Relaxed crystal structures

TmWC2 (Pnma), relaxed in r2SCAN:
{"group": "Pnma", "cell": {"a": 5.663, "b": 3.321, "c": 10.703}, "sites": [["Tm", "4c", 0.0866, 0.25, 0.1372], ["W", "4c", 0.4004, 0.25, 0.8892], ["C", "4c", 0.1583, 0.25, 0.753], ["C", "4c", 0.2281, 0.25, 0.4857]]}
